Relaxed structures from a DFT study of an adlayer of EtCp on Co/Si-terminated CoSi2(110)

They can include metastable forms and reference structures, such as a clean host or a free molecule. Learned potentials proposed many of the starting structures, and made any amorphous part.

A slab (C7Co40H9Si80), relaxed in rev-vdW-DF2 with the first 72 atoms held:
136
Lattice="13.1029 0 0 -4.3676 12.3535 0 0 0 27.5" pbc="T T F"
Co 0 0 6
Co 6.551 0 6
Si 2.184 0.772 6
Si 8.735 0.772 6
Si 0 2.316 6
Si 6.551 2.316 6
Co 2.184 3.088 6
Co 8.735 3.088 6
Si 4.368 3.861 6
Si 10.919 3.861 6
Si 2.184 5.405 6
Si 8.735 5.405 6
Co -2.184 6.177 6
Co 4.368 6.177 6
Si 0 6.949 6
Si 6.551 6.949 6
Si -2.184 8.493 6
Si 4.368 8.493 6
Co 0 9.265 6
Co 6.552 9.265 6
Si 2.184 10.037 6
Si 8.735 10.037 6
Si 0 11.581 6
Si 6.551 11.581 6
Co 3.276 0 7.891
Co 9.827 0 7.891
Si 5.46 0.772 7.891
Si 12.011 0.772 7.891
Si 3.276 2.316 7.891
Si 9.827 2.316 7.891
Co -1.092 3.088 7.891
Co 5.459 3.088 7.891
Si 1.092 3.861 7.891
Si 7.643 3.861 7.891
Si -1.092 5.405 7.891
Si 5.46 5.405 7.891
Co 1.092 6.177 7.891
Co 7.643 6.177 7.891
Si 3.276 6.949 7.891
Si 9.827 6.949 7.891
Si 1.092 8.493 7.891
Si 7.643 8.493 7.891
Co -3.276 9.265 7.891
Co 3.276 9.265 7.891
Si -1.092 10.037 7.891
Si 5.46 10.037 7.891
Si -3.276 11.581 7.891
Si 3.276 11.581 7.891
Co 0 0 9.783
Co 6.551 0 9.783
Si 2.184 0.772 9.783
Si 8.735 0.772 9.783
Si 0 2.316 9.783
Si 6.551 2.316 9.783
Co 2.184 3.088 9.783
Co 8.735 3.088 9.783
Si 4.368 3.861 9.783
Si 10.919 3.861 9.783
Si 2.184 5.405 9.783
Si 8.735 5.405 9.783
Co -2.184 6.177 9.783
Co 4.368 6.177 9.783
Si 0 6.949 9.783
Si 6.551 6.949 9.783
Si -2.184 8.493 9.783
Si 4.368 8.493 9.783
Co 0 9.265 9.783
Co 6.552 9.265 9.783
Si 2.184 10.037 9.783
Si 8.735 10.037 9.783
Si 0 11.581 9.783
Si 6.551 11.581 9.783
Co 3.271 0.008 11.621
Co 9.823 0.004 11.629
Co 12.001 3.081 11.621
Co 7.632 6.178 11.617
Co -3.274 9.262 11.637
Co 3.279 9.276 11.622
Si 5.466 0.74 11.697
Si 12.019 0.758 11.698
Si 3.237 2.314 11.726
Si 9.816 2.324 11.707
Co 5.467 3.085 11.709
Si 1.064 3.825 11.666
Si 7.678 3.867 11.698
Si -1.127 5.395 11.704
Si 5.447 5.447 11.733
Co 1.091 6.18 11.725
Si 9.821 6.936 11.704
Si 3.301 6.985 11.667
Si 1.087 8.53 11.704
Si 7.63 8.497 11.693
Si -1.085 10.044 11.704
Si 5.475 10.038 11.695
Si -3.286 11.59 11.694
Si 3.266 11.59 11.706
Si 2.28 5.348 13.371
Si 2.211 0.755 13.548
Si 6.653 2.248 13.466
Si -0.055 2.315 13.543
Si 4.428 3.827 13.514
Si -0.106 7.02 13.476
Si 4.349 8.543 13.53
Si 8.759 10.02 13.547
Si 8.792 0.735 13.584
Co 8.763 3.096 13.586
Si 10.979 3.827 13.57
Si 8.65 5.435 13.573
Co 10.881 6.161 13.583
Si 6.579 6.921 13.554
Si -2.225 8.518 13.572
Co -0.003 9.301 13.582
Co 6.556 9.267 13.559
Si 2.227 9.996 13.569
Si -0.047 11.645 13.567
Si 6.524 11.599 13.555
Co 2.19 12.33 13.584
Co 8.734 12.346 13.565
Co 2.154 3.115 13.662
Co 4.337 6.203 13.701
C 2.094 4.518 15.352
C 2.974 5.79 15.351
C 2.972 3.385 15.546
C 4.39 3.882 15.484
C 4.352 5.391 15.618
H 1.085 4.582 15.762
H 2.54 6.706 15.759
H 2.698 2.498 16.117
H 5.155 3.343 16.052
H 5.478 8.094 16.137
H 6.279 5.739 16.485
C 5.227 5.996 16.699
C 5.093 7.489 16.971
H 4.047 7.784 17.147
H 4.97 5.442 17.626
H 5.669 7.757 17.868

A slab (C7Co40H9Si80), relaxed in rev-vdW-DF2 with the first 72 atoms held:
136
Lattice="13.1029 0 0 -4.3676 12.3535 0 0 0 27.5" pbc="T T F"
Co 0 0 6
Co 6.551 0 6
Si 2.184 0.772 6
Si 8.735 0.772 6
Si 0 2.316 6
Si 6.551 2.316 6
Co 2.184 3.088 6
Co 8.735 3.088 6
Si 4.368 3.861 6
Si 10.919 3.861 6
Si 2.184 5.405 6
Si 8.735 5.405 6
Co -2.184 6.177 6
Co 4.368 6.177 6
Si 0 6.949 6
Si 6.551 6.949 6
Si -2.184 8.493 6
Si 4.368 8.493 6
Co 0 9.265 6
Co 6.552 9.265 6
Si 2.184 10.037 6
Si 8.735 10.037 6
Si 0 11.581 6
Si 6.551 11.581 6
Co 3.276 0 7.891
Co 9.827 0 7.891
Si 5.46 0.772 7.891
Si 12.011 0.772 7.891
Si 3.276 2.316 7.891
Si 9.827 2.316 7.891
Co -1.092 3.088 7.891
Co 5.459 3.088 7.891
Si 1.092 3.861 7.891
Si 7.643 3.861 7.891
Si -1.092 5.405 7.891
Si 5.46 5.405 7.891
Co 1.092 6.177 7.891
Co 7.643 6.177 7.891
Si 3.276 6.949 7.891
Si 9.827 6.949 7.891
Si 1.092 8.493 7.891
Si 7.643 8.493 7.891
Co -3.276 9.265 7.891
Co 3.276 9.265 7.891
Si -1.092 10.037 7.891
Si 5.46 10.037 7.891
Si -3.276 11.581 7.891
Si 3.276 11.581 7.891
Co 0 0 9.783
Co 6.551 0 9.783
Si 2.184 0.772 9.783
Si 8.735 0.772 9.783
Si 0 2.316 9.783
Si 6.551 2.316 9.783
Co 2.184 3.088 9.783
Co 8.735 3.088 9.783
Si 4.368 3.861 9.783
Si 10.919 3.861 9.783
Si 2.184 5.405 9.783
Si 8.735 5.405 9.783
Co -2.184 6.177 9.783
Co 4.368 6.177 9.783
Si 0 6.949 9.783
Si 6.551 6.949 9.783
Si -2.184 8.493 9.783
Si 4.368 8.493 9.783
Co 0 9.265 9.783
Co 6.552 9.265 9.783
Si 2.184 10.037 9.783
Si 8.735 10.037 9.783
Si 0 11.581 9.783
Si 6.551 11.581 9.783
Co 9.826 0 11.624
Co -1.078 3.092 11.631
Co 1.098 6.166 11.601
Co 7.638 6.184 11.64
Co 3.276 9.251 11.629
Co -1.101 12.352 11.635
Si 5.46 0.742 11.693
Si 12.021 0.769 11.698
Si 3.227 2.292 11.704
Si 9.831 2.327 11.694
Co 5.44 3.101 11.732
Si 1.113 3.83 11.733
Si 7.67 3.868 11.692
Si -1.097 5.419 11.707
Si 5.462 5.457 11.703
Si 3.304 6.937 11.729
Si 9.837 6.934 11.705
Si 1.077 8.488 11.705
Si 7.63 8.506 11.697
Co -3.274 9.264 11.654
Si -1.074 10.031 11.706
Si 5.465 10.028 11.7
Si -3.294 11.589 11.696
Si 3.267 11.573 11.694
Si 6.664 2.237 13.441
Si 4.246 3.943 13.37
Si 2.183 0.726 13.542
Si 2.083 5.468 13.514
Si 6.578 6.961 13.547
Si -2.19 8.497 13.538
Si 8.732 10.039 13.536
Si 6.519 11.604 13.549
Co 13.094 0.005 13.569
Si 8.776 0.741 13.562
Si -0.034 2.348 13.559
Co 8.767 3.095 13.569
Si 10.976 3.847 13.558
Si 8.719 5.425 13.561
Co -2.178 6.18 13.577
Si 0.047 6.912 13.589
Si 4.327 8.51 13.558
Co 0.002 9.254 13.577
Co 6.545 9.271 13.569
Si 2.218 9.985 13.558
Si -0.029 11.59 13.564
Co 2.186 12.319 13.569
Co 2.195 3.097 13.726
Co 4.351 6.155 13.706
C 3.829 3.265 15.334
C 4.655 4.539 15.372
H 4.313 2.294 15.461
H 5.732 4.476 15.546
C 2.545 3.603 15.907
C 3.802 5.538 15.985
H 1.818 2.87 16.26
C 2.558 4.967 16.322
H 0.523 5.561 16.313
H 4.141 6.525 16.298
H 1.86 7.706 16.423
C 1.402 5.651 16.982
C 1.634 7.119 17.326
H 0.737 7.553 17.788
H 1.131 5.08 17.888
H 2.469 7.241 18.032

A slab (C7Co40H9Si80), relaxed in rev-vdW-DF2 with the first 72 atoms held:
136
Lattice="13.1029 0 0 -4.3676 12.3535 0 0 0 27.5" pbc="T T F"
Co 0 0 6
Co 6.551 0 6
Si 2.184 0.772 6
Si 8.735 0.772 6
Si 0 2.316 6
Si 6.551 2.316 6
Co 2.184 3.088 6
Co 8.735 3.088 6
Si 4.368 3.861 6
Si 10.919 3.861 6
Si 2.184 5.405 6
Si 8.735 5.405 6
Co -2.184 6.177 6
Co 4.368 6.177 6
Si 0 6.949 6
Si 6.551 6.949 6
Si -2.184 8.493 6
Si 4.368 8.493 6
Co 0 9.265 6
Co 6.552 9.265 6
Si 2.184 10.037 6
Si 8.735 10.037 6
Si 0 11.581 6
Si 6.551 11.581 6
Co 3.276 0 7.891
Co 9.827 0 7.891
Si 5.46 0.772 7.891
Si 12.011 0.772 7.891
Si 3.276 2.316 7.891
Si 9.827 2.316 7.891
Co -1.092 3.088 7.891
Co 5.459 3.088 7.891
Si 1.092 3.861 7.891
Si 7.643 3.861 7.891
Si -1.092 5.405 7.891
Si 5.46 5.405 7.891
Co 1.092 6.177 7.891
Co 7.643 6.177 7.891
Si 3.276 6.949 7.891
Si 9.827 6.949 7.891
Si 1.092 8.493 7.891
Si 7.643 8.493 7.891
Co -3.276 9.265 7.891
Co 3.276 9.265 7.891
Si -1.092 10.037 7.891
Si 5.46 10.037 7.891
Si -3.276 11.581 7.891
Si 3.276 11.581 7.891
Co 0 0 9.783
Co 6.551 0 9.783
Si 2.184 0.772 9.783
Si 8.735 0.772 9.783
Si 0 2.316 9.783
Si 6.551 2.316 9.783
Co 2.184 3.088 9.783
Co 8.735 3.088 9.783
Si 4.368 3.861 9.783
Si 10.919 3.861 9.783
Si 2.184 5.405 9.783
Si 8.735 5.405 9.783
Co -2.184 6.177 9.783
Co 4.368 6.177 9.783
Si 0 6.949 9.783
Si 6.551 6.949 9.783
Si -2.184 8.493 9.783
Si 4.368 8.493 9.783
Co 0 9.265 9.783
Co 6.552 9.265 9.783
Si 2.184 10.037 9.783
Si 8.735 10.037 9.783
Si 0 11.581 9.783
Si 6.551 11.581 9.783
Co 3.282 0.002 11.642
Co 9.835 0.009 11.616
Co 5.454 3.096 11.618
Co 12.005 3.088 11.623
Co 1.082 6.17 11.62
Si 5.473 0.782 11.704
Si 12.026 0.77 11.696
Si 3.265 2.331 11.696
Si 9.815 2.32 11.707
Si 1.097 3.846 11.698
Si 7.649 3.823 11.7
Si -1.101 5.405 11.701
Si 5.416 5.4 11.728
Co 7.645 6.168 11.716
Si 3.246 6.913 11.663
Si 9.852 6.939 11.693
Si 1.064 8.485 11.7
Si 7.625 8.518 11.722
Co 3.279 9.27 11.718
Co 9.816 9.267 11.654
Si -1.086 10.036 11.697
Si 5.489 10.075 11.669
Si -3.279 11.597 11.685
Si 3.277 11.623 11.702
Si 4.462 8.43 13.357
Si 2.206 0.76 13.548
Si 8.827 5.322 13.476
Si 2.122 5.403 13.54
Si 6.612 6.905 13.536
Si -2.183 8.467 13.507
Si 8.701 10.05 13.503
Si 2.101 10.121 13.469
Co 0.012 0.009 13.559
Co 6.565 0.051 13.584
Si 8.806 0.712 13.581
Si -0.033 2.345 13.556
Si 6.485 2.392 13.575
Co 8.73 3.046 13.588
Co 2.181 3.085 13.567
Si 4.396 3.84 13.553
Si 10.971 3.8 13.584
Co -2.161 6.157 13.577
Si 0.049 6.923 13.571
Co -0.014 9.267 13.576
Si -0.021 11.614 13.568
Si 6.53 11.648 13.557
Co 4.332 6.199 13.661
Co 6.526 9.28 13.695
C 4.236 7.601 15.335
C 5.109 8.879 15.309
C 6.533 6.976 15.515
C 5.115 6.478 15.561
C 6.489 8.489 15.609
H 3.218 7.67 15.723
H 4.677 9.794 15.722
H 9.31 9.111 15.97
H 4.835 5.592 16.131
H 7.289 6.439 16.094
H 7.155 10.295 16.557
C 7.257 9.207 16.7
C 8.725 8.83 16.86
H 8.862 7.75 17.017
H 6.731 8.966 17.647
H 9.16 9.354 17.723

A slab (C7Co40H9Si80), relaxed in rev-vdW-DF2 with the first 72 atoms held:
136
Lattice="13.1029 0 0 -4.3676 12.3535 0 0 0 27.5" pbc="T T F"
Co 0 0 6
Co 6.551 0 6
Si 2.184 0.772 6
Si 8.735 0.772 6
Si 0 2.316 6
Si 6.551 2.316 6
Co 2.184 3.088 6
Co 8.735 3.088 6
Si 4.368 3.861 6
Si 10.919 3.861 6
Si 2.184 5.405 6
Si 8.735 5.405 6
Co -2.184 6.177 6
Co 4.368 6.177 6
Si 0 6.949 6
Si 6.551 6.949 6
Si -2.184 8.493 6
Si 4.368 8.493 6
Co 0 9.265 6
Co 6.552 9.265 6
Si 2.184 10.037 6
Si 8.735 10.037 6
Si 0 11.581 6
Si 6.551 11.581 6
Co 3.276 0 7.891
Co 9.827 0 7.891
Si 5.46 0.772 7.891
Si 12.011 0.772 7.891
Si 3.276 2.316 7.891
Si 9.827 2.316 7.891
Co -1.092 3.088 7.891
Co 5.459 3.088 7.891
Si 1.092 3.861 7.891
Si 7.643 3.861 7.891
Si -1.092 5.405 7.891
Si 5.46 5.405 7.891
Co 1.092 6.177 7.891
Co 7.643 6.177 7.891
Si 3.276 6.949 7.891
Si 9.827 6.949 7.891
Si 1.092 8.493 7.891
Si 7.643 8.493 7.891
Co -3.276 9.265 7.891
Co 3.276 9.265 7.891
Si -1.092 10.037 7.891
Si 5.46 10.037 7.891
Si -3.276 11.581 7.891
Si 3.276 11.581 7.891
Co 0 0 9.783
Co 6.551 0 9.783
Si 2.184 0.772 9.783
Si 8.735 0.772 9.783
Si 0 2.316 9.783
Si 6.551 2.316 9.783
Co 2.184 3.088 9.783
Co 8.735 3.088 9.783
Si 4.368 3.861 9.783
Si 10.919 3.861 9.783
Si 2.184 5.405 9.783
Si 8.735 5.405 9.783
Co -2.184 6.177 9.783
Co 4.368 6.177 9.783
Si 0 6.949 9.783
Si 6.551 6.949 9.783
Si -2.184 8.493 9.783
Si 4.368 8.493 9.783
Co 0 9.265 9.783
Co 6.552 9.265 9.783
Si 2.184 10.037 9.783
Si 8.735 10.037 9.783
Si 0 11.581 9.783
Si 6.551 11.581 9.783
Co 5.45 3.09 11.618
Co 1.097 6.188 11.623
Co 7.646 6.174 11.638
Co 3.272 9.268 11.629
Co 9.823 9.272 11.62
Co 5.45 12.346 11.622
Si 11.983 0.736 11.665
Si 5.494 0.777 11.699
Si 9.791 2.307 11.704
Si 3.264 2.354 11.727
Co 12.007 3.092 11.721
Si 7.639 3.849 11.704
Si 1.116 3.898 11.665
Si -1.095 5.442 11.704
Si 5.447 5.411 11.693
Si 3.292 6.946 11.698
Si 9.836 6.956 11.704
Si 1.082 8.501 11.707
Si 7.633 8.503 11.694
Si -1.085 10.004 11.698
Si 5.468 10.023 11.698
Si -3.314 11.579 11.726
Si 3.264 11.588 11.707
Co -1.084 12.349 11.711
Si 0.092 2.256 13.363
Si 2.248 0.734 13.522
Si 4.391 3.837 13.544
Si 10.816 3.932 13.475
Si 2.167 5.458 13.546
Si 6.575 6.932 13.547
Si 8.764 10.02 13.549
Si 0.099 11.512 13.471
Si 6.497 11.579 13.543
Co 6.578 0.005 13.585
Si 8.792 0.741 13.57
Si 6.472 2.342 13.568
Co 8.699 3.075 13.583
Si 8.698 5.431 13.572
Co -2.184 6.214 13.583
Co 4.374 6.178 13.564
Si 0.049 6.904 13.571
Si 4.341 8.511 13.553
Si -2.233 8.557 13.568
Co 0.004 9.238 13.585
Co 6.551 9.258 13.566
Si 2.239 9.998 13.583
Co 13.076 0.027 13.664
Co 2.152 3.105 13.68
C 0.783 2.703 15.338
C -0.095 1.432 15.352
C 2.199 0.794 15.502
C 0.781 0.301 15.557
C 2.163 2.304 15.591
H 0.36 3.624 15.747
H 11.995 1.498 15.754
H 2.965 0.259 16.07
H -3.865 11.767 16.125
H 4.094 2.727 16.425
H 2.985 4.102 16.439
C 3.043 3.013 16.596
C 2.633 2.666 18.036
H 2.699 1.584 18.224
H 1.599 2.983 18.239
H 3.292 3.174 18.754

A slab (C7Co40H9Si80), relaxed in rev-vdW-DF2 with the first 72 atoms held:
136
Lattice="13.1029 0 0 -4.3676 12.3535 0 0 0 27.5" pbc="T T F"
Co 0 0 6
Co 6.551 0 6
Si 2.184 0.772 6
Si 8.735 0.772 6
Si 0 2.316 6
Si 6.551 2.316 6
Co 2.184 3.088 6
Co 8.735 3.088 6
Si 4.368 3.861 6
Si 10.919 3.861 6
Si 2.184 5.405 6
Si 8.735 5.405 6
Co -2.184 6.177 6
Co 4.368 6.177 6
Si 0 6.949 6
Si 6.551 6.949 6
Si -2.184 8.493 6
Si 4.368 8.493 6
Co 0 9.265 6
Co 6.552 9.265 6
Si 2.184 10.037 6
Si 8.735 10.037 6
Si 0 11.581 6
Si 6.551 11.581 6
Co 3.276 0 7.891
Co 9.827 0 7.891
Si 5.46 0.772 7.891
Si 12.011 0.772 7.891
Si 3.276 2.316 7.891
Si 9.827 2.316 7.891
Co -1.092 3.088 7.891
Co 5.459 3.088 7.891
Si 1.092 3.861 7.891
Si 7.643 3.861 7.891
Si -1.092 5.405 7.891
Si 5.46 5.405 7.891
Co 1.092 6.177 7.891
Co 7.643 6.177 7.891
Si 3.276 6.949 7.891
Si 9.827 6.949 7.891
Si 1.092 8.493 7.891
Si 7.643 8.493 7.891
Co -3.276 9.265 7.891
Co 3.276 9.265 7.891
Si -1.092 10.037 7.891
Si 5.46 10.037 7.891
Si -3.276 11.581 7.891
Si 3.276 11.581 7.891
Co 0 0 9.783
Co 6.551 0 9.783
Si 2.184 0.772 9.783
Si 8.735 0.772 9.783
Si 0 2.316 9.783
Si 6.551 2.316 9.783
Co 2.184 3.088 9.783
Co 8.735 3.088 9.783
Si 4.368 3.861 9.783
Si 10.919 3.861 9.783
Si 2.184 5.405 9.783
Si 8.735 5.405 9.783
Co -2.184 6.177 9.783
Co 4.368 6.177 9.783
Si 0 6.949 9.783
Si 6.551 6.949 9.783
Si -2.184 8.493 9.783
Si 4.368 8.493 9.783
Co 0 9.265 9.783
Co 6.552 9.265 9.783
Si 2.184 10.037 9.783
Si 8.735 10.037 9.783
Si 0 11.581 9.783
Si 6.551 11.581 9.783
Co 3.264 0.001 11.617
Co -1.089 3.099 11.622
Co 5.462 3.085 11.637
Co 1.088 6.181 11.629
Co 7.639 6.184 11.621
Co 3.266 9.257 11.621
Co 9.826 0.003 11.725
Si 5.454 0.759 11.704
Si 12.036 0.808 11.667
Si 3.262 2.32 11.693
Si 9.822 2.353 11.704
Si 1.108 3.861 11.694
Si 7.651 3.867 11.704
Si -1.102 5.413 11.706
Si 5.45 5.413 11.694
Si 3.284 6.934 11.698
Si 9.834 6.917 11.697
Si 1.08 8.501 11.707
Si 7.604 8.491 11.726
Co -3.268 9.262 11.709
Si -1.057 10.044 11.698
Si 5.431 10.002 11.666
Si -3.288 11.624 11.733
Si 3.24 11.572 11.704
Si 6.648 11.524 13.371
Si 8.63 0.842 13.476
Si -0.019 2.366 13.53
Si 4.391 3.842 13.548
Si 6.579 6.932 13.548
Si -2.082 8.425 13.466
Si 4.312 8.491 13.544
Si 8.795 10.003 13.513
Si 2.211 0.745 13.553
Si 6.511 2.341 13.572
Co 2.188 3.091 13.559
Co 8.732 3.124 13.582
Si 10.961 3.82 13.568
Si 2.156 5.422 13.555
Si 8.688 5.468 13.566
Co 4.367 6.169 13.565
Co 10.925 6.153 13.584
Si 0.057 6.912 13.584
Co 0.028 9.273 13.586
Si 2.244 10.003 13.571
Si -0.086 11.612 13.573
Co 2.145 12.337 13.583
Co 13.073 0.026 13.701
Co 6.522 9.291 13.662
C 6.463 10.695 15.352
C 7.346 11.967 15.352
C 7.339 9.562 15.546
C 8.758 10.056 15.483
C 8.723 11.565 15.618
H 11.281 0.529 15.761
H 5.454 10.76 15.762
H 9.524 9.516 16.049
H 1.099 1.916 16.137
H 7.065 8.675 16.117
H -2.449 11.917 16.474
C -3.501 12.168 16.695
C 0.73 1.306 16.974
H -0.315 1.595 17.166
H -3.749 11.61 17.622
H 1.317 1.575 17.864

A slab (C14Co40H18Si80), relaxed in rev-vdW-DF2 with the first 72 atoms held:
152
Lattice="13.1029 0 0 -4.3676 12.3535 0 0 0 27.5" pbc="T T F"
Co 0 0 6
Co 6.551 0 6
Si 2.184 0.772 6
Si 8.735 0.772 6
Si 0 2.316 6
Si 6.551 2.316 6
Co 2.184 3.088 6
Co 8.735 3.088 6
Si 4.368 3.861 6
Si 10.919 3.861 6
Si 2.184 5.405 6
Si 8.735 5.405 6
Co -2.184 6.177 6
Co 4.368 6.177 6
Si 0 6.949 6
Si 6.551 6.949 6
Si -2.184 8.493 6
Si 4.368 8.493 6
Co 0 9.265 6
Co 6.552 9.265 6
Si 2.184 10.037 6
Si 8.735 10.037 6
Si 0 11.581 6
Si 6.551 11.581 6
Co 3.276 0 7.891
Co 9.827 0 7.891
Si 5.46 0.772 7.891
Si 12.011 0.772 7.891
Si 3.276 2.316 7.891
Si 9.827 2.316 7.891
Co -1.092 3.088 7.891
Co 5.459 3.088 7.891
Si 1.092 3.861 7.891
Si 7.643 3.861 7.891
Si -1.092 5.405 7.891
Si 5.46 5.405 7.891
Co 1.092 6.177 7.891
Co 7.643 6.177 7.891
Si 3.276 6.949 7.891
Si 9.827 6.949 7.891
Si 1.092 8.493 7.891
Si 7.643 8.493 7.891
Co -3.276 9.265 7.891
Co 3.276 9.265 7.891
Si -1.092 10.037 7.891
Si 5.46 10.037 7.891
Si -3.276 11.581 7.891
Si 3.276 11.581 7.891
Co 0 0 9.783
Co 6.551 0 9.783
Si 2.184 0.772 9.783
Si 8.735 0.772 9.783
Si 0 2.316 9.783
Si 6.551 2.316 9.783
Co 2.184 3.088 9.783
Co 8.735 3.088 9.783
Si 4.368 3.861 9.783
Si 10.919 3.861 9.783
Si 2.184 5.405 9.783
Si 8.735 5.405 9.783
Co -2.184 6.177 9.783
Co 4.368 6.177 9.783
Si 0 6.949 9.783
Si 6.551 6.949 9.783
Si -2.184 8.493 9.783
Si 4.368 8.493 9.783
Co 0 9.265 9.783
Co 6.552 9.265 9.783
Si 2.184 10.037 9.783
Si 8.735 10.037 9.783
Si 0 11.581 9.783
Si 6.551 11.581 9.783
Co -1.081 3.075 11.612
Co 7.649 6.172 11.61
Co 3.287 9.253 11.613
Co -1.086 12.349 11.611
Co 9.826 0.001 11.71
Si 5.461 0.743 11.701
Si 12.05 0.771 11.721
Si 3.248 2.281 11.662
Si 9.83 2.344 11.696
Co 5.456 3.094 11.708
Si 1.101 3.822 11.711
Si 7.673 3.869 11.701
Si -1.116 5.391 11.694
Si 5.481 5.445 11.665
Co 1.091 6.177 11.711
Si 3.315 6.948 11.72
Si 9.829 6.92 11.701
Si 1.094 8.52 11.696
Si 7.615 8.458 11.662
Co 9.823 9.27 11.708
Si -1.062 10.045 11.701
Si 5.469 9.999 11.711
Si -3.254 11.621 11.665
Si 3.252 11.568 11.694
Si 4.278 3.932 13.351
Si 8.645 10.108 13.351
Si 2.239 0.739 13.542
Si 8.67 0.82 13.499
Si -0.028 2.327 13.537
Si 6.605 2.278 13.497
Si 2.118 5.452 13.536
Si 6.607 6.916 13.542
Si -0.067 6.995 13.5
Si -2.131 8.453 13.497
Si 4.339 8.504 13.537
Si 6.486 11.628 13.535
Co 8.754 3.119 13.583
Si 10.996 3.81 13.555
Si 8.658 5.456 13.589
Co 10.897 6.148 13.583
Co 0.017 9.293 13.583
Si 2.258 9.989 13.554
Si -0.075 11.631 13.589
Co 2.163 12.328 13.582
Co 2.211 3.079 13.652
Co 4.388 6.164 13.698
Co 6.577 9.255 13.651
Co -4.347 12.34 13.699
C 3.558 3.447 15.329
C 4.489 4.685 15.298
C 7.924 9.623 15.329
C 8.853 10.862 15.299
C 2.235 5.426 15.52
C 6.598 11.6 15.519
C 2.213 3.921 15.554
C 3.68 5.867 15.613
C 6.578 10.095 15.553
C 8.042 12.043 15.613
H 3.955 2.507 15.717
H 5.497 4.568 15.706
H 8.32 8.684 15.717
H -3.242 10.746 15.709
H 12.035 2.529 16.072
H 1.463 3.375 16.126
H 1.482 5.968 16.098
H 3.311 8.706 16.071
H 5.828 9.548 16.125
H 5.844 12.142 16.096
H 0.814 0.887 16.558
H 5.191 7.06 16.556
C 12.86 0.617 16.726
C 4.133 6.793 16.726
C 12.019 1.868 16.953
C 3.297 8.047 16.953
H 10.966 1.624 17.158
H 2.244 7.806 17.161
H 12.841 0.012 17.658
H 4.115 6.189 17.657
H -0.702 2.435 17.816
H 3.683 8.615 17.813

A slab (C14Co40H18Si80), relaxed in rev-vdW-DF2 with the first 72 atoms held:
152
Lattice="13.1029 0 0 -4.3676 12.3535 0 0 0 27.5" pbc="T T F"
Co 0 0 6
Co 6.551 0 6
Si 2.184 0.772 6
Si 8.735 0.772 6
Si 0 2.316 6
Si 6.551 2.316 6
Co 2.184 3.088 6
Co 8.735 3.088 6
Si 4.368 3.861 6
Si 10.919 3.861 6
Si 2.184 5.405 6
Si 8.735 5.405 6
Co -2.184 6.177 6
Co 4.368 6.177 6
Si 0 6.949 6
Si 6.551 6.949 6
Si -2.184 8.493 6
Si 4.368 8.493 6
Co 0 9.265 6
Co 6.552 9.265 6
Si 2.184 10.037 6
Si 8.735 10.037 6
Si 0 11.581 6
Si 6.551 11.581 6
Co 3.276 0 7.891
Co 9.827 0 7.891
Si 5.46 0.772 7.891
Si 12.011 0.772 7.891
Si 3.276 2.316 7.891
Si 9.827 2.316 7.891
Co -1.092 3.088 7.891
Co 5.459 3.088 7.891
Si 1.092 3.861 7.891
Si 7.643 3.861 7.891
Si -1.092 5.405 7.891
Si 5.46 5.405 7.891
Co 1.092 6.177 7.891
Co 7.643 6.177 7.891
Si 3.276 6.949 7.891
Si 9.827 6.949 7.891
Si 1.092 8.493 7.891
Si 7.643 8.493 7.891
Co -3.276 9.265 7.891
Co 3.276 9.265 7.891
Si -1.092 10.037 7.891
Si 5.46 10.037 7.891
Si -3.276 11.581 7.891
Si 3.276 11.581 7.891
Co 0 0 9.783
Co 6.551 0 9.783
Si 2.184 0.772 9.783
Si 8.735 0.772 9.783
Si 0 2.316 9.783
Si 6.551 2.316 9.783
Co 2.184 3.088 9.783
Co 8.735 3.088 9.783
Si 4.368 3.861 9.783
Si 10.919 3.861 9.783
Si 2.184 5.405 9.783
Si 8.735 5.405 9.783
Co -2.184 6.177 9.783
Co 4.368 6.177 9.783
Si 0 6.949 9.783
Si 6.551 6.949 9.783
Si -2.184 8.493 9.783
Si 4.368 8.493 9.783
Co 0 9.265 9.783
Co 6.552 9.265 9.783
Si 2.184 10.037 9.783
Si 8.735 10.037 9.783
Si 0 11.581 9.783
Si 6.551 11.581 9.783
Co -1.079 3.079 11.607
Co 7.651 6.172 11.609
Co 3.287 9.256 11.608
Co -1.082 12.348 11.61
Co 9.823 0.006 11.706
Si 5.465 0.742 11.705
Si 12.054 0.776 11.719
Si 3.25 2.282 11.663
Si 9.835 2.349 11.699
Co 5.461 3.089 11.706
Si 1.101 3.82 11.716
Si 7.675 3.867 11.705
Si -1.119 5.386 11.698
Si 5.485 5.44 11.661
Co 1.087 6.181 11.706
Si 9.831 6.917 11.705
Si 3.317 6.953 11.718
Si 1.099 8.524 11.7
Si 7.616 8.459 11.663
Co -3.276 9.264 11.706
Si -1.061 10.043 11.705
Si 5.468 9.999 11.715
Si -3.25 11.616 11.661
Si 3.25 11.564 11.698
Si 4.288 3.921 13.361
Si 8.655 10.097 13.361
Si 2.24 0.738 13.54
Si 8.669 0.824 13.494
Si -0.033 2.336 13.546
Si 6.606 2.28 13.508
Si 2.127 5.452 13.516
Si 6.604 6.917 13.541
Si -0.071 6.995 13.495
Si -2.133 8.451 13.508
Si 4.333 8.514 13.546
Si 6.495 11.63 13.515
Co 8.761 3.122 13.587
Si 11.02 3.788 13.588
Si 8.655 5.46 13.588
Co 10.897 6.14 13.587
Co 0.02 9.291 13.586
Si 2.277 9.97 13.585
Si -0.072 11.631 13.586
Co 2.167 12.324 13.585
Co 2.218 3.079 13.658
Co 4.392 6.151 13.673
Co 6.584 9.258 13.658
Co -4.34 12.326 13.673
C 3.555 3.483 15.35
C 4.468 4.728 15.332
C 8.836 10.904 15.332
C 7.921 9.661 15.351
C 2.198 3.943 15.548
C 2.203 5.445 15.497
C 6.564 10.124 15.547
C 6.572 11.625 15.497
C 3.641 5.905 15.581
C 8.011 12.083 15.581
H 5.477 4.631 15.742
H -3.258 10.806 15.742
H 3.949 2.55 15.756
H 8.313 8.727 15.757
H 1.447 3.394 16.118
H 1.446 5.994 16.064
H 5.812 9.576 16.117
H 5.816 12.177 16.063
H 0.727 1.057 16.437
H 12.179 1.698 16.411
H 5.089 7.237 16.436
H 3.435 7.872 16.414
C 12.772 0.786 16.59
C 4.032 6.962 16.591
C 12.56 0.296 18.031
C 3.824 6.47 18.031
H 11.508 0.03 18.211
H 4.443 5.584 18.239
H 2.774 6.199 18.213
H 8.807 11.762 18.241
H -0.266 1.081 18.751
H 4.099 7.254 18.752
